Relaxed structures: R-3c Al2O3(0001) on P42/mnm SnO2(100)

4 cells of Al2O3(0001) on 5 of SnO2(100), with [1-210] along [010]; the film is strained by +0.1% and −2.6% in the plane and +0.7% along its normal. The learned potential PET-MAD placed the film on the substrate, for up to three pairs of terminations. DFT then relaxed up to 6 Å on each side of the interface, with the rest of the substrate held and the rest of the film rigid, and the same atoms of each slab alone.

The strained slab of R-3c Al2O3(0001) alone (64 Al and 96 O atoms), relaxed in r2SCAN+rVV10:
160
Lattice="0 4.7519 0 -16.0241 0 0 0 0 28.8" pbc="T T F"
Al -8.825 0.262 6.592
Al -0.813 0.262 6.592
Al -12.831 2.638 6.591
Al -4.819 2.638 6.592
O -12.87 0.969 6.78
O -4.858 0.969 6.78
O -15.397 1.098 6.79
O -7.385 1.098 6.79
O -10.228 1.165 6.778
O -2.216 1.165 6.778
O -8.864 3.345 6.781
O -0.852 3.345 6.78
O -14.234 3.541 6.778
O -11.391 3.474 6.789
O -6.222 3.541 6.778
O -3.378 3.474 6.789
Al -11.491 0.278 7.685
Al -3.478 0.278 7.685
Al -15.496 2.654 7.685
Al -7.484 2.654 7.685
Al -14.171 0.281 7.94
Al -6.159 0.281 7.94
Al -10.166 2.657 7.941
Al -2.153 2.657 7.941
O -11.495 1.765 8.944
O -3.483 1.765 8.944
O -14.251 1.926 8.945
O -6.239 1.926 8.945
O -15.501 4.142 8.944
O -7.489 4.141 8.944
O -10.245 4.303 8.945
O -2.233 4.302 8.945
O -8.744 1.927 8.957
O -0.731 1.927 8.957
O -12.75 4.303 8.958
O -4.738 4.303 8.958
Al -8.817 0.291 9.834
Al -0.805 0.29 9.834
Al -12.823 2.667 9.834
Al -4.811 2.667 9.834
Al -11.51 0.283 10.279
Al -3.498 0.283 10.279
Al -15.516 2.659 10.279
Al -7.504 2.659 10.279
O -15.608 1.017 11.134
O -10.066 1.015 11.146
O -7.596 1.017 11.134
O -2.054 1.015 11.146
O -12.838 1.209 11.138
O -4.826 1.209 11.138
O -14.072 3.391 11.146
O -11.602 3.393 11.134
O -6.06 3.391 11.146
O -3.59 3.393 11.134
O -8.832 3.585 11.138
O -0.82 3.585 11.138
Al -14.163 0.285 11.993
Al -6.151 0.285 11.993
Al -10.157 2.661 11.993
Al -2.145 2.661 11.993
Al -8.839 0.293 12.46
Al -0.828 0.293 12.46
Al -12.845 2.669 12.46
Al -4.833 2.669 12.46
O -14.17 1.743 13.314
O -6.158 1.743 13.314
O -11.402 1.936 13.319
O -8.931 1.938 13.307
O -3.389 1.936 13.319
O -0.919 1.938 13.307
O -10.164 4.119 13.314
O -2.152 4.119 13.314
O -15.408 4.312 13.319
O -12.938 4.313 13.307
O -7.396 4.312 13.319
O -4.925 4.313 13.307
Al -11.492 0.292 14.167
Al -3.48 0.292 14.167
Al -15.498 2.668 14.167
Al -7.486 2.668 14.167
Al -14.181 0.285 14.634
Al -6.169 0.285 14.634
Al -10.175 2.661 14.634
Al -2.163 2.661 14.634
O -12.736 1.015 15.494
O -10.266 1.017 15.483
O -4.724 1.015 15.494
O -2.254 1.017 15.483
O -15.509 1.209 15.487
O -7.497 1.209 15.487
O -14.272 3.393 15.483
O -8.73 3.391 15.494
O -6.26 3.393 15.483
O -0.718 3.391 15.494
O -11.503 3.585 15.487
O -3.491 3.585 15.487
Al -8.822 0.285 16.342
Al -0.81 0.285 16.342
Al -12.828 2.661 16.342
Al -4.816 2.661 16.342
Al -11.51 0.293 16.808
Al -3.498 0.293 16.808
Al -15.516 2.669 16.808
Al -7.504 2.669 16.808
O -8.829 1.743 17.663
O -0.817 1.743 17.663
O -14.072 1.936 17.668
O -11.602 1.938 17.656
O -6.06 1.936 17.668
O -3.59 1.938 17.656
O -12.835 4.119 17.663
O -4.823 4.119 17.663
O -15.608 4.313 17.656
O -10.066 4.312 17.668
O -7.596 4.313 17.656
O -2.054 4.312 17.668
Al -14.164 0.293 18.521
Al -6.152 0.293 18.521
Al -10.158 2.669 18.521
Al -2.146 2.669 18.521
Al -8.844 0.285 18.968
Al -0.832 0.285 18.968
Al -12.85 2.661 18.968
Al -4.838 2.661 18.968
O -12.923 1.025 19.842
O -4.911 1.025 19.842
O -8.917 3.401 19.842
O -0.905 3.401 19.842
O -15.43 1.027 19.854
O -7.418 1.027 19.854
O -10.173 1.186 19.854
O -2.161 1.186 19.854
O -11.424 3.403 19.854
O -3.412 3.403 19.854
O -14.179 3.562 19.854
O -6.167 3.562 19.854
Al -11.502 0.296 20.857
Al -3.49 0.296 20.857
Al -15.508 2.672 20.857
Al -7.496 2.672 20.857
Al -14.183 0.298 21.111
Al -6.171 0.298 21.111
Al -10.177 2.674 21.111
Al -2.165 2.674 21.111
O -11.441 1.787 22.02
O -3.429 1.787 22.02
O -14.284 1.856 22.01
O -6.271 1.856 22.01
O -8.797 1.981 22.017
O -0.785 1.981 22.017
O -15.447 4.163 22.02
O -10.277 4.232 22.01
O -7.435 4.163 22.02
O -2.265 4.232 22.01
O -12.803 4.357 22.017
O -4.791 4.357 22.017
Al -8.836 0.313 22.233
Al -0.824 0.313 22.233
Al -12.842 2.689 22.233
Al -4.83 2.689 22.233
